Relaxed structures: Pnma NdGaO3(110) on Pnnm FeP2(010)

1 cell of NdGaO3(110) on 4 of FeP2(010), with [001] along [001]; the film is strained by +3.9% and +0.0% in the plane and −1.3% along its normal. The learned potential PET-MAD placed the film on the substrate, for up to three pairs of terminations. DFT then relaxed up to 6 Å on each side of the interface, with the rest of the substrate held and the rest of the film rigid, and the same atoms of each slab alone.

The interface (32 Fe, 18 Ga, 18 Nd, 54 O and 64 P atoms), relaxed in r2SCAN+rVV10:
186
Lattice="5.4215 0 0 0 9.8365 0 0 0 56" pbc="T T F"
P 0.001 4.105 6.708
P 2.712 4.105 6.708
P 0.001 9.023 6.708
P 2.712 9.023 6.708
Fe 1.354 2.541 7.543
Fe 4.065 2.541 7.543
Fe 1.354 7.459 7.543
Fe 4.065 7.459 7.543
P 0.001 0.899 8.155
P 2.711 0.899 8.155
P 0.001 5.817 8.155
P 2.711 5.817 8.155
P 1.355 3.309 9.526
P 4.066 3.309 9.526
P 1.355 8.227 9.526
P 4.066 8.227 9.526
Fe 0.001 0.005 10.241
Fe 2.711 0.005 10.241
Fe 0.001 4.923 10.241
Fe 2.711 4.923 10.241
P 1.356 1.607 10.97
P 4.067 1.607 10.97
P 1.356 6.525 10.97
P 4.067 6.525 10.97
P 0 4.078 12.297
P 2.711 4.078 12.297
P 0 8.996 12.297
P 2.711 8.996 12.297
Fe 1.355 2.459 13.031
Fe 4.066 2.459 13.031
Fe 1.355 7.377 13.031
Fe 4.066 7.377 13.031
P 0 0.84 13.766
P 2.711 0.84 13.766
P 0 5.758 13.766
P 2.711 5.758 13.766
P 1.355 3.299 15.107
P 4.066 3.299 15.107
P 1.355 8.217 15.107
P 4.066 8.217 15.107
Fe 0 0 15.842
Fe 2.711 0 15.842
Fe 0 4.918 15.842
Fe 2.711 4.918 15.842
P 1.355 1.619 16.577
P 4.066 1.619 16.577
P 1.355 6.537 16.577
P 4.066 6.537 16.577
P 0 4.078 17.918
P 2.711 4.078 17.918
P 0 8.996 17.918
P 2.711 8.996 17.918
Fe 1.355 2.459 18.653
Fe 4.066 2.459 18.653
Fe 1.355 7.377 18.653
Fe 4.066 7.377 18.653
P 0 0.84 19.387
P 2.711 0.84 19.387
P 0 5.758 19.387
P 2.711 5.758 19.387
P 1.355 3.299 20.729
P 4.066 3.299 20.729
P 1.355 8.217 20.729
P 4.066 8.217 20.729
Fe 0 0 21.463
Fe 2.711 0 21.463
Fe 0 4.918 21.463
Fe 2.711 4.918 21.463
P 1.355 1.619 22.198
P 4.066 1.619 22.198
P 1.355 6.537 22.198
P 4.066 6.537 22.198
P 2.715 4.072 23.539
P 5.416 4.052 23.496
P 0.001 8.991 23.544
P 2.702 8.98 23.534
Fe 4.068 2.446 24.28
Fe 1.36 2.451 24.269
Fe 1.351 7.377 24.284
Fe 4.061 7.383 24.284
P 5.416 5.758 24.916
P 2.702 0.835 24.99
P 5.41 0.838 25.019
P 2.704 5.763 25.011
P 4.064 3.308 26.348
P 1.357 3.352 26.278
P 1.328 8.226 26.427
P 4.071 8.277 26.358
Fe 0.023 4.986 26.902
Fe 2.691 0.047 27.014
Fe 5.398 0.057 27.136
Fe 2.714 4.933 27.059
P 1.32 1.638 27.639
P 4.089 6.509 27.664
P 1.359 6.483 27.846
P 3.975 1.595 27.883
O 1.126 2.207 29.095
O 2.728 4.338 29.133
O 4.111 6.769 29.239
Nd 4.98 4.054 29.389
Ga 5.407 0.089 29.737
Ga 2.377 5.891 30.184
O 0.922 4.922 31.032
O 1.284 0.451 31.145
Nd 2.36 2.587 31.102
O 1.986 7.407 31.243
O 4.157 9.484 31.16
O 4.68 2.647 31.284
O 3.679 5.246 31.517
Nd 5.074 7.272 31.483
Ga 2.461 9.083 32.116
Ga 5.119 4.199 32.439
Nd 5.196 1.01 33.101
O 1.24 3.187 33.054
O 2.828 0.888 33.368
O 0.091 5.861 33.441
O 3.575 7.909 33.357
O 0.873 8.684 33.405
Nd 2.452 5.756 33.572
O 3.896 3.593 33.787
Ga 2.384 2.554 34.525
Ga 5.107 7.538 34.522
O 0.776 1.71 35.223
Nd 2.338 9.243 35.431
O 1.995 4.264 35.53
O 3.915 6.402 35.58
O 1.207 6.98 35.622
O 4.706 9.114 35.68
Nd 5.048 4.139 35.775
O 3.488 1.832 35.982
Ga 5.093 0.942 36.709
Ga 2.383 5.861 36.708
O 1.279 0.057 37.434
Nd 5.137 7.581 37.639
O 0.059 2.605 37.737
O 3.561 4.743 37.788
O 0.849 5.321 37.834
O 2.768 7.457 37.887
Nd 2.425 2.476 37.984
O 3.989 0.169 38.191
Ga 5.092 4.201 38.917
Ga 2.382 9.119 38.919
O 0.776 8.226 39.642
Nd 2.338 5.923 39.85
O 1.995 0.944 39.949
O 3.915 3.081 39.999
O 1.207 3.659 40.041
O 4.706 5.794 40.099
Nd 5.048 0.819 40.194
O 3.488 8.348 40.4
Ga 2.383 2.541 41.127
Ga 5.093 7.458 41.128
O 1.279 6.573 41.852
Nd 5.137 4.261 42.058
O 3.561 1.422 42.207
O 0.059 9.121 42.156
O 0.849 2.001 42.252
O 2.768 4.137 42.306
Nd 2.425 8.993 42.403
O 3.989 6.685 42.61
Ga 5.092 0.881 43.336
Ga 2.382 5.799 43.337
O 0.793 4.974 44.086
Nd 2.376 2.562 44.312
O 3.88 9.596 44.448
O 1.187 0.377 44.517
O 4.776 2.502 44.48
O 2.061 7.47 44.478
Nd 5.079 7.438 44.574
O 3.526 5.06 44.765
Ga 5.088 4.191 45.48
Ga 2.405 9.189 45.778
O 1.259 3.411 46.211
Nd 5.19 1.133 46.638
O 2.761 1.071 46.699
Nd 2.444 5.763 46.711
O 5.418 5.842 46.654
O 3.57 7.944 46.742
O 0.79 8.66 46.776
O 4 3.469 47.018
Ga 2.257 2.721 47.69
Ga 5.114 7.514 47.713
O 0.687 2.088 48.535
O 2.199 4.418 48.662
Nd 5.252 4.371 48.863
O 5.09 6.614 49.227

The strained slab of Pnma NdGaO3(110) alone (18 Ga, 18 Nd and 54 O atoms), relaxed in r2SCAN+rVV10:
90
Lattice="5.4215 0 0 0 9.8365 0 0 0 34.56" pbc="T T F"
O 5.232 1.964 7.063
Nd 4.947 4.189 7.415
O 2.639 4.139 7.607
O 4.099 6.471 7.738
Ga 5.126 1.028 8.547
Ga 2.527 5.855 8.559
O 0.787 5.021 9.206
Nd 2.351 2.837 9.523
O 1.947 7.495 9.504
O 4.082 9.654 9.476
O 1.267 0.705 9.554
O 4.704 2.688 9.618
Nd 5.011 7.361 9.64
O 3.525 5.186 10.058
Ga 2.403 9.197 10.452
Ga 5.123 4.353 10.757
O 1.257 3.429 11.444
Nd 5.173 1.156 11.628
O 0.094 6.039 11.729
O 3.583 8.07 11.668
O 2.829 1.039 11.786
O 0.913 8.864 11.788
Nd 2.437 5.936 11.976
O 3.995 3.631 12.169
Ga 5.129 7.678 12.822
Ga 2.425 2.709 12.886
O 0.812 1.865 13.59
Nd 2.373 9.398 13.797
O 2.031 4.418 13.897
O 3.951 6.556 13.947
O 1.243 7.134 13.989
O 4.742 9.269 14.046
Nd 5.084 4.293 14.142
O 3.523 1.986 14.348
Ga 5.128 1.096 15.076
Ga 2.418 6.016 15.074
O 1.315 0.211 15.8
Nd 5.173 7.736 16.006
O 0.094 2.76 16.104
O 3.596 4.897 16.155
O 0.884 5.476 16.2
O 2.804 7.612 16.254
Nd 2.461 2.631 16.351
O 4.025 0.323 16.558
Ga 5.128 4.355 17.284
Ga 2.417 9.273 17.285
O 0.812 8.381 18.009
Nd 2.373 6.077 18.216
O 2.031 1.098 18.316
O 3.951 3.236 18.366
O 1.243 3.814 18.408
O 4.742 5.948 18.465
Nd 5.084 0.973 18.561
O 3.523 8.502 18.767
Ga 2.418 2.695 19.493
Ga 5.128 7.612 19.494
O 1.315 6.727 20.219
Nd 5.173 4.415 20.425
O 0.094 9.276 20.523
O 3.596 1.577 20.573
O 0.884 2.155 20.619
O 2.804 4.291 20.672
Nd 2.461 9.147 20.77
O 4.025 6.839 20.976
Ga 5.128 1.035 21.702
Ga 2.417 5.953 21.704
O 0.829 5.129 22.453
Nd 2.411 2.716 22.678
O 4.812 2.657 22.847
O 2.096 7.624 22.844
O 3.916 9.751 22.815
O 1.222 0.531 22.883
Nd 5.115 7.592 22.941
O 3.562 5.214 23.131
Ga 5.124 4.345 23.846
Ga 2.44 9.343 24.145
O 1.295 3.565 24.578
Nd 5.226 1.288 25.005
O 0.032 5.997 25.021
O 2.797 1.226 25.065
Nd 2.48 5.918 25.077
O 3.605 8.098 25.108
O 0.826 8.814 25.143
O 4.035 3.623 25.384
Ga 2.292 2.876 26.057
Ga 5.149 7.669 26.08
O 0.723 2.242 26.901
O 2.235 4.572 27.028
Nd 5.288 4.526 27.23
O 5.125 6.768 27.594

The interface (32 Fe, 18 Ga, 18 Nd, 54 O and 64 P atoms), relaxed in r2SCAN+rVV10:
186
Lattice="5.4215 0 0 0 9.8365 0 0 0 56" pbc="T T F"
P 0.001 4.105 6.895
P 2.712 4.105 6.895
P 0.001 9.023 6.895
P 2.712 9.023 6.895
Fe 1.354 2.541 7.73
Fe 4.065 2.541 7.73
Fe 1.354 7.459 7.73
Fe 4.065 7.459 7.73
P 0.001 0.899 8.341
P 2.711 0.899 8.341
P 0.001 5.817 8.341
P 2.711 5.817 8.341
P 1.355 3.309 9.713
P 4.066 3.309 9.713
P 1.355 8.227 9.713
P 4.066 8.227 9.713
Fe 0.001 0.005 10.428
Fe 2.711 0.005 10.428
Fe 0.001 4.923 10.428
Fe 2.711 4.923 10.428
P 1.356 1.607 11.157
P 4.067 1.607 11.157
P 1.356 6.525 11.157
P 4.067 6.525 11.157
P 0 4.078 12.483
P 2.711 4.078 12.483
P 0 8.996 12.483
P 2.711 8.996 12.483
Fe 1.355 2.459 13.218
Fe 4.066 2.459 13.218
Fe 1.355 7.377 13.218
Fe 4.066 7.377 13.218
P 0 0.84 13.953
P 2.711 0.84 13.953
P 0 5.758 13.953
P 2.711 5.758 13.953
P 1.355 3.299 15.294
P 4.066 3.299 15.294
P 1.355 8.217 15.294
P 4.066 8.217 15.294
Fe 0 0 16.029
Fe 2.711 0 16.029
Fe 0 4.918 16.029
Fe 2.711 4.918 16.029
P 1.355 1.619 16.763
P 4.066 1.619 16.763
P 1.355 6.537 16.763
P 4.066 6.537 16.763
P 0 4.078 18.105
P 2.711 4.078 18.105
P 0 8.996 18.105
P 2.711 8.996 18.105
Fe 1.355 2.459 18.839
Fe 4.066 2.459 18.839
Fe 1.355 7.377 18.839
Fe 4.066 7.377 18.839
P 0 0.84 19.574
P 2.711 0.84 19.574
P 0 5.758 19.574
P 2.711 5.758 19.574
P 1.355 3.299 20.915
P 4.066 3.299 20.915
P 1.355 8.217 20.915
P 4.066 8.217 20.915
Fe 0 0 21.65
Fe 2.711 0 21.65
Fe 0 4.918 21.65
Fe 2.711 4.918 21.65
P 1.355 1.619 22.384
P 4.066 1.619 22.384
P 1.355 6.537 22.384
P 4.066 6.537 22.384
P 5.411 4.048 23.686
P 2.723 4.065 23.737
P 0.004 8.982 23.716
P 2.703 8.983 23.721
Fe 4.067 2.436 24.482
Fe 1.358 2.457 24.462
Fe 1.359 7.365 24.47
Fe 4.055 7.38 24.453
P 5.412 5.755 25.103
P 2.699 0.841 25.182
P 5.408 0.825 25.19
P 2.732 5.748 25.213
P 1.339 3.361 26.494
P 4.034 8.246 26.515
P 4.078 3.274 26.605
P 1.336 8.238 26.563
Fe 5.403 5.008 27.099
Fe 5.382 -0.001 27.234
Fe 2.666 0.051 27.198
Fe 2.747 4.907 27.308
P 1.254 1.567 27.805
P 1.389 6.463 27.842
P 4.092 6.591 27.969
P 3.999 1.49 28.154
O 1.092 2.176 29.306
O 2.904 4.356 29.407
O 1.332 6.753 29.424
Nd 5.235 4.219 29.595
Ga 5.085 7.544 30.159
Ga 2.596 2.755 30.383
O 3.756 8.552 31.001
Nd 5.237 0.686 31.065
O 4.84 5.889 31.263
O 4.22 2.929 31.433
O 2.148 1.132 31.465
O 1.429 3.893 31.494
Nd 2.456 6.109 31.482
O 0.97 8.302 31.63
Ga 2.568 9.229 32.382
Ga 5.299 4.282 32.582
O 4.183 0.333 33.175
Nd 2.629 2.468 33.435
O 0.981 5.586 33.542
O 2.971 7.518 33.465
O 3.7 4.692 33.587
Nd 5.324 7.759 33.732
O 0.295 2.762 33.756
O 1.446 0.053 33.931
Ga 5.289 1.031 34.686
Ga 2.567 5.932 34.667
O 3.676 1.892 35.418
Nd 5.238 4.196 35.625
O 4.895 9.175 35.725
O 4.107 6.459 35.817
O 1.394 7.037 35.775
O 2.185 4.325 35.874
Nd 2.526 9.3 35.97
O 0.966 1.771 36.176
Ga 2.571 2.661 36.903
Ga 5.283 7.577 36.902
O 4.179 3.546 37.628
Nd 2.616 5.857 37.834
O 2.959 0.997 37.932
O 3.749 8.117 38.028
O 1.039 8.696 37.982
O 0.247 5.982 38.081
Nd 5.325 1.126 38.178
O 1.467 3.434 38.385
Ga 5.282 4.32 39.113
Ga 2.571 9.238 39.111
O 3.676 5.212 39.836
Nd 5.238 7.516 40.044
O 4.895 2.659 40.143
O 1.394 0.521 40.193
O 4.107 9.78 40.235
O 2.185 7.645 40.293
Nd 2.526 2.784 40.388
O 0.966 5.091 40.595
Ga 5.283 1.061 41.321
Ga 2.571 5.981 41.322
O 4.179 6.866 42.047
Nd 2.616 9.178 42.252
O 3.749 1.601 42.447
O 1.039 2.18 42.401
O 2.959 4.317 42.35
O 0.247 9.302 42.5
Nd 5.325 4.446 42.597
O 1.467 6.754 42.804
Ga 2.571 2.722 43.53
Ga 5.282 7.64 43.532
O 3.731 8.556 44.354
Nd 5.232 0.942 44.493
O 1.43 3.925 44.577
O 4.947 5.974 44.598
O 4.153 3.145 44.655
O 2.208 1.121 44.788
Nd 2.527 6.123 44.815
O 1.007 8.382 44.998
Ga 5.354 4.351 45.73
Ga 2.505 9.258 45.874
O 4.067 0.327 46.607
O 3.791 4.709 46.802
Nd 2.75 2.575 46.868
O 0.408 2.76 46.855
O 1.034 5.583 46.866
O 2.857 7.529 46.856
Nd 5.277 7.707 47.057
O 1.274 0.043 47.418
Ga 5.305 1.155 47.791
Ga 2.782 5.865 47.971
O 4.391 6.433 48.843
O 4.264 2.128 48.88
Nd 5.323 4.331 48.945
O 2.16 4.494 49.055

The strained slab of Pnma NdGaO3(110) alone (18 Ga, 18 Nd and 54 O atoms), relaxed in r2SCAN+rVV10:
90
Lattice="5.4215 0 0 0 9.8365 0 0 0 33.6" pbc="T T F"
O 3.005 4.131 6.97
O 0.773 2.17 7.121
Nd 5.244 4.252 7.112
O 0.905 6.402 7.141
Ga 2.369 2.72 7.991
Ga 5.255 7.394 8.192
O 3.925 8.602 8.487
Nd 5.306 0.832 8.844
O 2.225 1.035 9.127
O 4.128 2.908 9.107
O 4.67 5.774 9.061
Nd 2.373 5.99 9.088
O 1.363 3.892 9.163
O 1.093 8.197 9.377
Ga 2.671 9.151 10.063
Ga 5.225 4.219 10.231
O 4.187 0.248 10.898
Nd 2.656 2.405 11.108
O 3.045 7.453 11.102
O 0.991 5.523 11.232
O 0.302 2.655 11.38
O 3.725 4.578 11.369
Nd 5.377 7.695 11.493
O 1.463 9.823 11.614
Ga 2.593 5.86 12.332
Ga 5.316 0.977 12.384
O 3.701 1.84 13.109
Nd 5.263 4.143 13.317
O 4.92 9.123 13.416
O 4.132 6.407 13.508
O 1.419 6.985 13.466
O 2.21 4.272 13.566
Nd 2.551 9.248 13.661
O 0.991 1.718 13.868
Ga 2.596 2.608 14.595
Ga 5.308 7.525 14.594
O 4.204 3.493 15.32
Nd 2.641 5.805 15.525
O 2.984 0.945 15.623
O 3.774 8.065 15.72
O 1.064 8.644 15.674
O 0.272 5.929 15.773
Nd 5.35 1.074 15.87
O 1.492 3.381 16.077
Ga 5.307 4.268 16.805
Ga 2.596 9.186 16.803
O 3.701 5.16 17.528
Nd 5.263 7.464 17.735
O 4.92 2.606 17.835
O 1.419 0.469 17.885
O 4.132 9.727 17.927
O 2.21 7.593 17.985
Nd 2.551 2.731 18.08
O 0.991 5.039 18.287
Ga 5.308 1.009 19.012
Ga 2.596 5.929 19.014
O 4.204 6.814 19.738
Nd 2.641 9.126 19.944
O 2.984 4.265 20.042
O 3.774 1.549 20.138
O 1.064 2.128 20.093
O 0.272 9.25 20.192
Nd 5.35 4.394 20.289
O 1.492 6.702 20.496
Ga 2.596 2.67 21.221
Ga 5.307 7.588 21.223
O 3.756 8.504 22.045
Nd 5.257 0.89 22.185
O 4.178 3.092 22.347
O 1.455 3.873 22.268
O 4.972 5.922 22.29
O 2.233 1.069 22.48
Nd 2.552 6.07 22.506
O 1.032 8.329 22.69
Ga 5.379 4.298 23.421
Ga 2.53 9.206 23.566
O 4.092 0.275 24.299
O 0.433 2.708 24.547
O 3.816 4.656 24.494
O 2.882 7.476 24.548
Nd 2.775 2.522 24.559
O 1.059 5.53 24.557
Nd 5.302 7.655 24.749
O 1.299 9.827 25.11
Ga 5.33 1.103 25.482
Ga 2.807 5.812 25.663
O 4.416 6.381 26.534
O 4.289 2.076 26.572
Nd 5.348 4.279 26.637
O 2.185 4.442 26.747
